Relaxed surfaces of Cu2ZnSnSe4 (I-42m)

Miller indices refer to the conventional cell with roughly a = 5.8 Å, c = 11.5 Å. A slab's termination, or an adsorbate's site, needn't be the most stable one. Unless it was free, the lattice is the bulk crystal's, which may come from another functional.

A (001) slab with N added as an adsorbate (4 Cu, 1 N, 8 Se, 2 Sn and 2 Zn atoms), relaxed in RPBE with the first 11 atoms held:
17
Lattice="5.8384 0 0 0 5.8384 0 0 0 25.9592" pbc="T T F"
Cu 0 2.919 7.034
Se 4.273 1.288 7.221
Se 1.566 4.55 7.221
Zn 0 0 8.781
Sn 2.919 2.919 8.809
Se 1.406 1.42 10.385
Se 4.433 4.418 10.385
Cu 2.919 0 11.71
Cu 0 2.919 11.749
Se 4.325 1.499 13.074
Se 1.514 4.34 13.074
Zn 2.868 2.845 14.695
N 1.176 5.112 14.702
Sn 5.362 0.389 15.227
Cu 2.447 5.788 16.069
Se 1.272 1.925 16.506
Se 4.128 4.245 16.459

A (001) slab with N added as an adsorbate (4 Cu, 1 N, 8 Se, 2 Sn and 2 Zn atoms), relaxed in RPBE with the first 11 atoms held:
17
Lattice="5.8384 0 0 0 5.8384 0 0 0 25.9592" pbc="T T F"
Cu 0 2.919 7.034
Se 4.273 1.288 7.221
Se 1.566 4.55 7.221
Zn 0 0 8.781
Sn 2.919 2.919 8.809
Se 1.406 1.42 10.385
Se 4.433 4.418 10.385
Cu 2.919 0 11.71
Cu 0 2.919 11.749
Se 4.325 1.499 13.074
Se 1.514 4.34 13.074
Zn 3.041 2.928 14.655
Sn 5.77 5.761 14.709
N 1.902 2.663 16.265
Se 4.448 4.262 16.338
Cu 2.041 4.582 16.701
Se 1.104 1.158 16.842

A (001) slab (4 Cu, 8 Se, 2 Sn and 2 Zn atoms), relaxed in RPBE with the first 11 atoms held:
16
Lattice="5.8384 0 0 0 5.8384 0 0 0 25.9592" pbc="T T F"
Cu 0 2.919 7.034
Se 4.273 1.288 7.221
Se 1.566 4.55 7.221
Zn 0 0 8.781
Sn 2.919 2.919 8.809
Se 1.406 1.42 10.385
Se 4.433 4.418 10.385
Cu 2.919 0 11.71
Cu 0 2.919 11.749
Se 4.325 1.499 13.074
Se 1.514 4.34 13.074
Sn 0.004 0.005 14.649
Zn 2.913 2.919 14.683
Se 1.354 1.635 16.242
Se 4.488 4.209 16.232
Cu 2.918 5.837 16.401

A (001) slab (4 Cu, 8 Se, 2 Sn and 2 Zn atoms), relaxed in r2SCAN:
16
Lattice="5.69 0 0 0 5.69 0 0 0 25.6966" pbc="T T F"
Cu 0 2.845 8.313
Se 4.148 1.236 8.437
Se 1.542 4.454 8.437
Zn 0 0 9.963
Sn 2.845 2.845 9.997
Se 1.359 1.382 11.532
Se 4.331 4.308 11.532
Cu 2.845 0 12.821
Cu 0 2.845 12.876
Se 4.204 1.463 14.164
Se 1.486 4.227 14.164
Sn 0 0 15.7
Zn 2.845 2.845 15.734
Se 1.303 1.609 17.26
Se 4.387 4.081 17.26
Cu 2.845 0 17.383

A (001) slab with Se4SnZn beyond the crystal's formula (6 Cu, 16 Se, 4 Sn and 4 Zn atoms), relaxed in r2SCAN:
30
Lattice="5.69 0 0 0 11.38 0 0 0 25.6966" pbc="T T F"
Cu 2.849 11.375 8.356
Se 1.24 1.555 8.462
Se 4.279 4.364 8.465
Se 1.402 7.026 8.469
Se 4.458 9.817 8.468
Sn 2.864 2.937 9.935
Zn 5.684 5.691 9.923
Sn 2.825 8.443 9.937
Zn 0.006 11.378 9.956
Se 4.293 1.383 11.502
Se 1.361 4.324 11.547
Se 1.401 9.989 11.516
Se 4.323 7.063 11.56
Cu 5.682 2.835 12.838
Cu 0.007 8.546 12.849
Cu 2.852 11.369 12.847
Cu 2.837 5.7 12.859
Se 1.478 1.472 14.137
Se 4.206 4.211 14.15
Se 1.448 7.152 14.194
Se 4.246 9.926 14.18
Zn 2.851 8.537 15.741
Sn 5.67 0.092 15.759
Zn 2.839 2.844 15.773
Sn 0.019 5.598 15.762
Se 4.247 1.509 17.228
Se 1.434 4.171 17.232
Se 4.085 6.98 17.235
Se 1.613 10.098 17.229
Cu 0.004 8.54 17.34

A (001) slab with Se2SnZn beyond the crystal's formula (10 Cu, 22 Se, 6 Sn and 6 Zn atoms), relaxed in r2SCAN:
44
Lattice="5.69 0 0 0 11.38 0 0 0 31.405" pbc="T T F"
Se 1.248 1.458 8.434
Cu 2.9 11.307 8.378
Se 4.221 4.392 8.519
Se 4.533 9.774 8.498
Sn 2.669 8.266 9.701
Sn 2.82 2.842 9.901
Zn 0.018 11.312 9.999
Zn 5.277 5.315 10.401
Se 4.312 1.397 11.5
Se 1.494 9.999 11.478
Se 1.446 4.308 11.587
Se 4.349 7.188 11.559
Cu 2.882 0.013 12.823
Cu 0.004 2.836 12.829
Cu 2.934 5.754 12.831
Cu 0.111 8.622 12.813
Se 1.481 1.464 14.163
Se 4.231 4.213 14.183
Se 1.504 7.173 14.166
Se 4.248 9.912 14.162
Zn 2.846 2.845 15.702
Sn 0.025 5.699 15.695
Zn 2.883 8.535 15.702
Sn 0.025 11.371 15.71
Se 4.231 1.477 17.222
Se 1.481 4.226 17.242
Se 4.248 7.158 17.243
Se 1.504 9.897 17.239
Cu 0.004 2.854 18.576
Cu 2.882 5.677 18.582
Cu 0.111 8.448 18.592
Cu 2.934 11.315 18.574
Se 1.446 1.382 19.818
Se 4.349 9.882 19.846
Se 4.312 4.293 19.905
Se 1.494 7.071 19.927
Zn 5.277 0.375 21.004
Zn 0.018 5.758 21.406
Sn 2.82 2.848 21.504
Sn 2.669 8.804 21.704
Se 4.221 1.298 22.886
Se 4.533 7.296 22.907
Se 1.248 4.232 22.971
Cu 2.9 5.763 23.027

A (001) slab with Se6Sn4 beyond the crystal's formula (8 Cu, 22 Se, 8 Sn and 4 Zn atoms), relaxed in r2SCAN:
42
Lattice="5.69 0 0 0 11.38 0 0 0 31.405" pbc="T T F"
Se 1.476 3.312 7.744
Sn 4.115 3.963 8.506
Se 1.61 9.965 8.471
Sn 0.951 1.024 8.644
Se 4.146 1.296 8.617
Cu 2.794 11.34 10.192
Cu 0.506 9.043 10.282
Se 1.458 7.073 11.192
Se 4.298 4.376 11.302
Se 4.355 10.007 11.395
Se 1.315 1.414 11.473
Sn 2.923 2.908 12.837
Zn 0.077 5.782 12.75
Sn 2.84 8.468 12.827
Zn 5.677 11.338 12.973
Se 1.379 4.339 14.337
Se 4.321 1.411 14.423
Se 4.341 7.032 14.363
Se 1.43 9.97 14.41
Cu 2.854 0.025 15.723
Cu 0.032 2.889 15.712
Cu 2.877 5.646 15.693
Cu 0.009 8.51 15.682
Se 1.496 1.503 17.042
Se 1.476 7.124 16.982
Se 4.275 9.944 16.995
Se 4.224 4.196 17.068
Zn 2.832 8.577 18.432
Sn 5.685 0.067 18.578
Sn 0.078 5.627 18.568
Zn 2.922 2.753 18.655
Se 4.16 7.121 19.932
Se 1.51 9.908 20.01
Se 1.453 4.159 20.103
Se 4.303 1.462 20.213
Cu 3.351 10.872 21.123
Cu 5.639 8.575 21.213
Se 1.301 7.239 22.788
Sn 3.796 7.511 22.761
Sn 1.27 4.572 22.899
Se 4.455 9.95 22.934
Se 4.321 5.223 23.661

A (001) slab with Se8Sn5Zn beyond the crystal's formula (6 Cu, 20 Se, 8 Sn and 4 Zn atoms), relaxed in r2SCAN:
38
Lattice="5.69 0 0 0 11.38 0 0 0 31.405" pbc="T T F"
Sn 1.556 7.096 8.531
Sn 4.155 9.953 8.51
Se 4.356 7.29 8.597
Se 1.349 9.76 8.599
Cu 5.685 8.536 10.368
Se 1.433 1.378 11.255
Se 4.259 4.314 11.259
Se 1.398 6.938 11.445
Se 4.284 10.137 11.439
Sn 2.841 2.849 12.706
Zn 0.15 0.193 12.859
Zn 5.538 5.493 12.872
Sn 2.849 8.533 12.855
Se 4.297 1.415 14.368
Se 1.396 4.279 14.376
Se 4.321 7.067 14.398
Se 1.36 9.997 14.391
Cu 2.852 0.009 15.664
Cu 5.679 2.854 15.704
Cu 2.834 5.681 15.701
Cu 0.007 8.526 15.741
Se 1.476 1.468 17.007
Se 4.241 4.256 17.029
Se 1.452 7.12 17.037
Se 4.205 9.918 17.014
Sn 0.004 0.002 18.55
Zn 2.693 3.042 18.533
Zn 2.995 8.342 18.546
Sn 5.686 5.686 18.699
Se 4.243 1.597 19.96
Se 1.439 9.778 19.966
Se 1.414 4.221 20.146
Se 4.278 7.157 20.15
Cu 2.84 11.379 21.037
Se 1.511 1.245 22.807
Se 4.194 10.155 22.806
Sn 4.401 1.439 22.874
Sn 1.31 9.962 22.895

A (001) slab with Cu2Se4 beyond the crystal's formula (10 Cu, 20 Se, 4 Sn and 4 Zn atoms), relaxed in r2SCAN:
38
Lattice="5.69 0 0 0 11.38 0 0 0 28.3399" pbc="T T F"
Se 3.769 2.046 7.146
Se 1.911 3.638 7.147
Cu 5.687 2.838 8.387
Cu 3.358 0.543 8.843
Cu 2.334 5.149 8.837
Se 1.43 7.126 9.697
Se 4.269 9.953 9.708
Se 1.385 1.461 9.847
Se 4.301 4.221 9.842
Zn 2.849 8.538 11.171
Zn 2.842 2.842 11.326
Sn 0.04 5.746 11.34
Sn 5.654 11.325 11.362
Se 4.207 7.212 12.816
Se 1.494 9.849 12.827
Se 4.196 1.466 12.878
Se 1.489 4.234 12.866
Cu 5.669 2.879 14.166
Cu 2.869 5.725 14.158
Cu 0.024 8.5 14.182
Cu 2.824 11.346 14.174
Se 1.351 1.379 15.462
Se 4.339 4.376 15.513
Se 1.362 7.013 15.524
Se 4.334 9.991 15.474
Zn 5.687 0.003 17.014
Sn 2.809 2.9 16.978
Sn 2.885 8.479 17
Zn 0.004 5.687 17.169
Se 4.23 1.384 18.493
Se 1.456 10.004 18.498
Se 1.424 4.272 18.631
Se 4.275 7.099 18.643
Cu 0.513 2.302 19.497
Cu 5.179 9.076 19.503
Cu 2.842 0.007 19.953
Se 0.924 0.799 21.194
Se 4.756 10.587 21.193

A (001) slab with H added as an adsorbate (4 Cu, 1 H, 8 Se, 2 Sn and 2 Zn atoms), relaxed in RPBE with the first 11 atoms held:
17
Lattice="5.8384 0 0 0 5.8384 0 0 0 25.9592" pbc="T T F"
Cu 0 2.919 7.034
Se 4.273 1.288 7.221
Se 1.566 4.55 7.221
Zn 0 0 8.781
Sn 2.919 2.919 8.809
Se 1.406 1.42 10.385
Se 4.433 4.418 10.385
Cu 2.919 0 11.71
Cu 0 2.919 11.749
Se 4.325 1.499 13.074
Se 1.514 4.34 13.074
Sn 0.298 0.262 14.7
Zn 3.071 3.112 14.682
Se 4.52 4.55 16.129
Cu 3.015 0.434 16.37
Se 1.819 2.323 16.885
H 2.827 2.896 17.833

A (001) slab with H added as an adsorbate (4 Cu, 1 H, 8 Se, 2 Sn and 2 Zn atoms), relaxed in RPBE with the first 11 atoms held:
17
Lattice="5.8384 0 0 0 5.8384 0 0 0 25.9592" pbc="T T F"
Cu 0 2.919 7.034
Se 4.273 1.288 7.221
Se 1.566 4.55 7.221
Zn 0 0 8.781
Sn 2.919 2.919 8.809
Se 1.406 1.42 10.385
Se 4.433 4.418 10.385
Cu 2.919 0 11.71
Cu 0 2.919 11.749
Se 4.325 1.499 13.074
Se 1.514 4.34 13.074
Zn 2.919 2.919 14.529
Sn 0 0 14.843
Cu 2.919 0 16.481
Se 1.594 1.838 16.453
Se 4.244 4 16.453
H 2.919 2.919 16.987

A (102) slab (12 Cu, 24 Se, 6 Sn and 6 Zn atoms), relaxed in r2SCAN+rVV10:
48
Lattice="5.6614 0 0 0 16.0431 0 0 0 24.534" pbc="T T F"
Se 4.158 2.005 7.12
Sn 0.123 4.096 7.081
Se 4.294 14.15 7.063
Se 4.104 6.084 7.211
Se 4.296 10.088 7.151
Cu 5.291 0.088 7.785
Cu 5.23 8.013 7.816
Zn 5.312 12.199 7.807
Cu 3.059 14.063 9.049
Se 1.573 16.012 9.115
Zn 2.914 2.104 9.173
Cu 2.897 5.93 9.235
Se 1.421 7.871 9.237
Sn 2.861 10.016 9.247
Se 1.458 4.049 9.394
Se 1.508 12.221 9.359
Sn 0.084 0.027 11.216
Se 4.341 6.01 11.166
Se 4.24 13.971 11.194
Se 4.256 2.137 11.28
Cu 0.04 4.044 11.311
Zn 0.064 8.044 11.29
Cu 0.057 12.078 11.269
Se 4.358 10.097 11.366
Cu 2.87 2.04 13.223
Se 1.527 12.03 13.168
Zn 2.895 14.083 13.244
Se 1.425 3.947 13.254
Sn 2.915 6.057 13.318
Se 1.409 8.156 13.34
Cu 2.888 10.049 13.265
Se 1.51 0.074 13.368
Se 4.289 2.035 15.14
Se 4.339 9.906 15.175
Cu 0.066 0.154 15.299
Sn 0.03 12.111 15.287
Se 4.252 14.257 15.297
Zn 0.083 3.981 15.361
Se 4.404 6.116 15.419
Cu 0.228 8.064 15.485
Cu 2.461 5.997 16.749
Zn 2.481 9.928 16.727
Cu 2.4 14.114 16.718
Se 1.273 0.001 17.323
Se 1.327 4.079 17.414
Se 1.466 12.039 17.383
Sn 2.954 1.988 17.453
Se 1.463 7.978 17.471

A (211) slab (10 Cu, 20 Se, 5 Sn and 5 Zn atoms), relaxed in r2SCAN+rVV10 with the first 15 atoms held:
40
Lattice="6.9512 0 0 0.0349 10.6029 0 0 0 26.4199" pbc="T T F"
Se 2.286 2.163 11.109
Cu 3.511 8.336 11.465
Se 1.285 9.123 11.866
Sn 2.34 4.55 12.083
Se 6.846 5.306 12.391
Cu 1.17 0.763 12.7
Se 5.896 1.607 12.964
Zn 0.035 7.58 13.318
Se 4.627 8.224 13.581
Cu 5.816 3.794 13.936
Se 3.59 4.581 14.337
Sn 4.646 0.008 14.554
Se 2.2 0.764 14.862
Cu 3.511 6.824 15.172
Se 1.285 7.668 15.435
Se 2.169 3.855 7.269
Sn 4.152 2.187 7.509
Se 0.985 0.046 7.749
Se 6.844 6.76 8.489
Cu 3.162 10.552 8.463
Cu 1.302 2.201 8.834
Zn 1.994 5.657 8.772
Se 5.915 3.064 9.318
Sn 0.134 9.073 9.546
Se 4.648 9.882 10.059
Cu 5.899 5.319 10.152
Se 3.61 6.139 10.483
Zn 4.701 1.644 10.859
Zn 2.421 3.018 15.947
Se 6.935 3.648 16.061
Cu 1.357 9.819 16.503
Se 5.843 0.096 16.86
Sn 0.24 6.027 17.072
Cu 5.25 2.438 17.159
Se 4.703 6.726 17.307
Zn 4.3 9.056 17.667
Se 3.266 3.091 18.159
Cu 2.942 5.396 18.269
Se 2.178 9.332 18.682
Se 1.532 6.975 19.199

A (323) slab (16 Cu, 32 Se, 8 Sn and 8 Zn atoms), relaxed in r2SCAN+rVV10 with the first 25 atoms held:
64
Lattice="10.6029 0 0 -4.5801 11.8427 0 0 0 25.5941" pbc="T T F"
Se 6.115 11.063 10.631
Cu 5.279 8.828 10.839
Se 6.704 0.611 10.965
Zn 1.489 10.089 11.201
Se 3.058 1.771 11.492
Cu -2.301 11.35 11.564
Se -0.763 3.227 11.718
Sn 9.092 0.769 11.927
Se 6.137 4.264 12.082
Cu 5.301 2.03 12.289
Se 2.147 5.655 12.416
Zn 1.511 3.291 12.652
Se -1.499 6.815 12.942
Cu 8.324 4.552 13.015
Se 5.283 8.272 13.168
Sn 4.534 5.813 13.377
Se 1.58 9.309 13.532
Cu 0.744 7.074 13.74
Se -2.41 10.7 13.866
Zn -3.046 8.336 14.103
Se 9.127 0.017 14.393
Cu 3.767 9.597 14.465
Se 5.306 1.473 14.619
Sn -0.023 10.858 14.828
Se 1.603 2.511 14.983
Se -3.207 10.638 6.787
Se 3.706 11.768 7.425
Sn 4.178 9.255 7.745
Se 4.512 0.886 7.764
Se 0.65 2.506 8.014
Cu 6.831 8.921 8.112
Zn -0.022 0.199 8.212
Cu -1.475 10.848 8.27
Se 7.589 3.433 8.489
Cu 6.708 1.25 8.648
Se 3.776 4.943 8.724
Sn 2.999 2.521 8.988
Se 0.099 5.978 9.101
Cu -0.866 3.808 9.362
Zn 6.007 4.763 9.637
Se 6.719 7.25 9.664
Se 3.005 8.541 10.045
Cu 2.272 6.241 10.068
Se -0.79 9.953 10.316
Sn -1.429 7.44 10.455
Cu 0.77 0.269 15.242
Se 8.367 3.818 15.319
Zn 7.529 1.528 15.666
Se 4.512 5.053 15.875
Cu 3.741 2.605 16.047
Cu 6.841 5.42 16.026
Se 0.766 6.343 16.056
Zn 3.04 6.921 16.433
Se 7.507 7.631 16.434
Cu -0.811 7.916 16.658
Sn 0.061 3.783 16.776
Se 3.785 9.138 16.859
Se -0.05 10.047 17.282
Cu 2.22 10.773 17.422
Se -3.847 11.734 17.606
Zn 3.072 0.149 17.726
Se 6.867 1.135 18.019
Se 4.528 1.975 18.208
Sn 6.176 9.183 18.237

A (323) slab (16 Cu, 32 Se, 8 Sn and 8 Zn atoms), relaxed in r2SCAN+rVV10 with the first 24 atoms held:
64
Lattice="10.6029 0 0 -4.5801 11.8427 0 0 0 25.7308" pbc="T T F"
Se 2.147 5.655 10.739
Zn 1.511 3.291 10.976
Cu 8.324 4.552 11.338
Se -1.499 6.815 11.266
Se 5.283 8.272 11.492
Sn 4.534 5.813 11.701
Se 1.58 9.309 11.856
Cu 0.744 7.074 12.063
Se -2.41 10.7 12.19
Zn -3.046 8.336 12.426
Se 9.127 0.017 12.716
Cu 3.767 9.597 12.789
Se 5.306 1.473 12.942
Sn -0.023 10.858 13.151
Se 1.603 2.511 13.306
Cu 0.767 0.276 13.514
Se 8.216 3.902 13.64
Zn 7.58 1.537 13.877
Cu 3.79 2.798 14.239
Se 4.57 5.062 14.167
Se 0.748 6.518 14.393
Sn 0 4.06 14.602
Se 7.649 7.555 14.757
Cu 6.813 5.321 14.964
Se 3.862 4.978 6.984
Se 0.099 6.28 7.299
Sn 2.164 3.113 7.581
Se 6.771 7.474 7.748
Cu 2.303 6.263 8.346
Se 3.064 8.526 8.33
Cu -0.096 4.296 8.355
Zn 5.685 5.469 8.398
Se -0.771 10.058 8.555
Sn -1.493 7.637 8.792
Se 6.129 11.05 8.845
Cu 5.258 8.834 9.109
Se 6.718 0.567 9.181
Zn 1.54 10.005 9.417
Se 3.041 1.824 9.767
Cu -2.332 11.368 9.829
Sn 9.051 0.562 10.169
Se -0.799 3.098 10.164
Se 6.125 4.223 10.419
Cu 5.316 1.924 10.545
Se 3.695 8.875 15.08
Zn 3.008 6.491 15.519
Se -0.027 10.046 15.654
Cu -0.827 7.635 15.848
Cu 2.267 10.533 15.834
Se -3.873 11.534 15.903
Sn 6.065 8.992 16.147
Se 7.613 0.848 16.227
Zn -1.527 11.838 16.225
Cu 9.844 1.396 16.598
Se 3.759 2.21 16.597
Se 0.114 3.502 17.155
Cu 2.478 4.05 17.289
Se 6.71 4.554 17.252
Zn -1.632 5.158 17.551
Se 3.108 6.185 17.871
Cu 5.422 6.452 17.895
Sn 6.053 2.084 18.045
Se -1.311 7.421 18.164
Se 6.907 8.12 18.499

A (215) slab (14 Cu, 28 Se, 7 Sn and 7 Zn atoms), relaxed in r2SCAN+rVV10 with the first 21 atoms held:
56
Lattice="10.6029 0 0 -3.0458 10.1561 0 0 0 26.0047" pbc="T T F"
Cu 0.767 8.897 10.83
Se 5.32 4.69 11.169
Zn 3.046 5.623 11.253
Se 7.567 1.558 11.4
Cu 5.324 2.35 11.676
Se 6.944 8.275 11.921
Sn 4.557 9.232 12.099
Se 9.023 5.033 12.214
Cu 6.836 5.959 12.522
Se 0.786 1.753 12.861
Zn 9.114 2.686 12.945
Se -0.013 8.776 13.092
Cu -2.256 9.568 13.368
Se 2.41 5.337 13.612
Sn 0.023 6.295 13.79
Se 4.488 2.095 13.906
Cu 2.301 3.021 14.213
Se 3.809 8.971 14.552
Zn 1.534 9.904 14.636
Se 6.056 5.838 14.783
Cu 3.813 6.63 15.059
Se 4.739 3.689 7.071
Se 6.981 0.385 7.525
Se 6.182 7.463 7.929
Zn 5.169 1.625 8.272
Cu 2.953 4.203 8.309
Se 8.494 3.981 8.548
Sn 6.206 5.046 8.73
Cu 4.307 8.589 8.713
Se -0.051 0.79 8.77
Cu 8.275 1.638 9.049
Se -0.671 7.739 9.345
Zn 7.705 8.585 9.525
Se 1.351 4.543 9.835
Cu -0.983 5.527 9.913
Se 3.897 1.054 10.263
Sn 1.464 1.993 10.371
Se 2.949 7.977 10.526
Se 8.471 2.25 15.3
Sn 6.138 3.347 15.462
Se 7.561 9.356 15.616
Cu -0.544 3.689 16.151
Cu 5.318 10.056 16.176
Se -0.73 6.006 16.257
Zn 7.631 7.017 16.314
Se 1.542 2.759 16.516
Cu 0.942 7.462 16.949
Se 0.754 9.752 16.947
Zn 3.33 4.041 17.347
Se 2.967 6.441 17.403
Sn 1.297 0.296 17.722
Cu 5.515 0.913 17.784
Se 5.482 3.261 17.943
Sn 4.974 7.975 17.938
Se 7.61 0.219 18.469
Se 7.035 6.85 18.664

A (111) slab (12 Cu, 24 Se, 6 Sn and 6 Zn atoms), relaxed in r2SCAN+rVV10 with the first 20 atoms held:
48
Lattice="8.0064 0 0 -4.0032 12.05 0 0 0 25.1714" pbc="T T F"
Cu 2.002 2.015 10.48
Cu 6.005 2.015 10.48
Se -1.927 9.278 10.916
Se 1.927 9.278 10.916
Zn 0 10.72 11.424
Sn 4.003 10.72 11.424
Se 4.003 6.162 11.861
Se 0 6.112 12.002
Cu -2.002 7.375 12.368
Cu 2.002 7.375 12.368
Se 1.927 2.588 12.804
Se 6.079 2.588 12.804
Zn 0 4.03 13.312
Sn 4.003 4.03 13.312
Se 0 11.522 13.749
Se 4.003 11.472 13.89
Cu 2.002 0.685 14.256
Cu 6.005 0.685 14.256
Se -2.076 7.948 14.692
Se 2.076 7.948 14.692
Se -1.996 10.458 7.099
Se 1.996 10.458 7.099
Sn 4.003 0.024 7.573
Se 0 7.405 8.042
Zn 4.003 11.363 7.983
Se 4.003 7.396 8.088
Cu -2.018 8.544 8.595
Cu 2.018 8.544 8.595
Se 2.068 3.91 8.993
Se 5.938 3.91 8.993
Zn 4.003 5.395 9.446
Sn 0 5.322 9.508
Se 0 0.786 9.942
Se 4.003 0.729 10.121
Sn 0 9.392 15.259
Zn 4.003 9.417 15.366
Cu 1.966 5.837 15.611
Cu 6.041 5.837 15.611
Se 0 4.632 15.699
Se 4.003 4.706 15.867
Zn 4.003 2.362 16.528
Se 1.932 1.255 16.61
Se 6.074 1.255 16.61
Cu -2.043 11.098 17.4
Cu 2.043 11.098 17.4
Sn 0 2.822 17.692
Se 4.003 9.921 17.684
Se 0 10.006 17.714

A (215) slab (14 Cu, 28 Se, 7 Sn and 7 Zn atoms), relaxed in r2SCAN+rVV10 with the first 20 atoms held:
56
Lattice="10.6029 0 0 -3.0458 10.1561 0 0 0 25.9732" pbc="T T F"
Se 6.944 8.275 11.043
Sn 4.557 9.232 11.222
Se 9.023 5.033 11.337
Cu 6.836 5.959 11.645
Se 0.786 1.753 11.984
Zn 9.114 2.686 12.067
Se -0.013 8.776 12.214
Cu -2.256 9.568 12.49
Se 2.41 5.337 12.735
Sn 0.023 6.295 12.913
Se 4.488 2.095 13.029
Cu 2.301 3.021 13.336
Se 3.809 8.971 13.675
Zn 1.534 9.904 13.759
Se 6.056 5.838 13.906
Cu 3.813 6.63 14.182
Se 8.479 2.399 14.426
Sn 6.092 3.357 14.605
Se 7.511 9.313 14.72
Cu 8.37 0.084 15.028
Se 6.319 7.341 7.028
Se 8.591 4.046 7.658
Sn 6.167 4.854 7.786
Se 0.031 0.709 7.922
Cu 4.505 7.801 8.242
Se -0.648 7.628 8.467
Cu 8.84 1.985 8.693
Se 1.544 4.453 8.728
Zn 7.769 8.518 8.69
Cu -0.659 5.379 9.088
Se 3.926 1.107 9.233
Sn 1.566 2 9.496
Se 2.84 7.984 9.74
Cu 0.566 9.021 9.88
Se 5.311 4.713 10.293
Zn 2.986 5.546 10.335
Se 7.5 1.571 10.557
Cu 5.207 2.377 10.752
Se -0.811 5.97 15.341
Se 1.384 2.859 15.556
Zn 7.503 7.002 15.568
Cu -0.881 3.647 16.115
Cu 0.948 7.257 16.128
Se 0.872 9.598 16.123
Sn 1.511 0.385 16.388
Zn 3.143 4.114 16.539
Se 3.097 6.467 16.486
Cu 5.583 0.821 16.978
Se 5.301 3.137 17.094
Se 4.599 10.017 17.32
Cu 7.094 4.528 17.77
Se 7.025 6.847 17.889
Zn 9.35 1.335 18.177
Se 9.131 3.643 18.376
Sn 4.567 7.571 18.544
Se 0.817 0.29 18.756

A (101) slab (12 Cu, 24 Se, 6 Sn and 6 Zn atoms), relaxed in r2SCAN+rVV10 with the first 22 atoms held:
48
Lattice="6.9512 0 0 -2.3404 10.3414 0 0 0 29.4825" pbc="T T F"
Se 0.054 1.468 11.669
Se 2.36 6.639 11.669
Zn 4.646 1.028 12.208
Zn 0 6.199 12.208
Se 3.396 3.077 12.746
Se -1.25 8.248 12.746
Cu 1.17 2.578 13.474
Cu 3.476 7.748 13.474
Se 0.14 4.644 14.109
Se 2.445 9.815 14.109
Sn 4.646 4.127 14.741
Sn 0 9.298 14.741
Se 1.091 1.121 15.374
Se 3.396 6.292 15.374
Cu 5.816 0.506 16.008
Cu 1.17 5.677 16.008
Se 4.7 2.496 16.737
Se 0.054 7.666 16.737
Zn 2.34 2.056 17.275
Zn 4.646 7.227 17.275
Se 1.091 4.105 17.813
Se 3.396 9.276 17.813
Se 1.143 7.448 7.419
Se 5.823 2.264 7.715
Zn 6.572 0.263 8.499
Se 2.485 3.727 8.831
Cu -0.45 6.668 8.811
Cu 3.858 1.853 8.985
Se 4.705 8.445 9.037
Sn 2.136 8.136 9.578
Sn 0.198 3.229 9.75
Se 3.366 0.038 10.354
Se 5.66 5.229 10.388
Cu -1.319 9.792 10.816
Cu 3.336 4.585 10.867
Cu 5.832 3.517 18.604
Cu 1.26 8.602 18.669
Se 2.603 0.464 19.132
Se 4.653 5.613 19.108
Sn 0.094 0.294 19.699
Sn 2.26 4.897 19.944
Se 0.83 7.051 20.495
Cu 3.591 2.026 20.566
Se 5.875 2.306 20.634
Cu 5.282 7.251 20.579
Zn 2.807 8.23 20.735
Se 4.659 9.082 21.826
Se 2.446 3.517 21.946
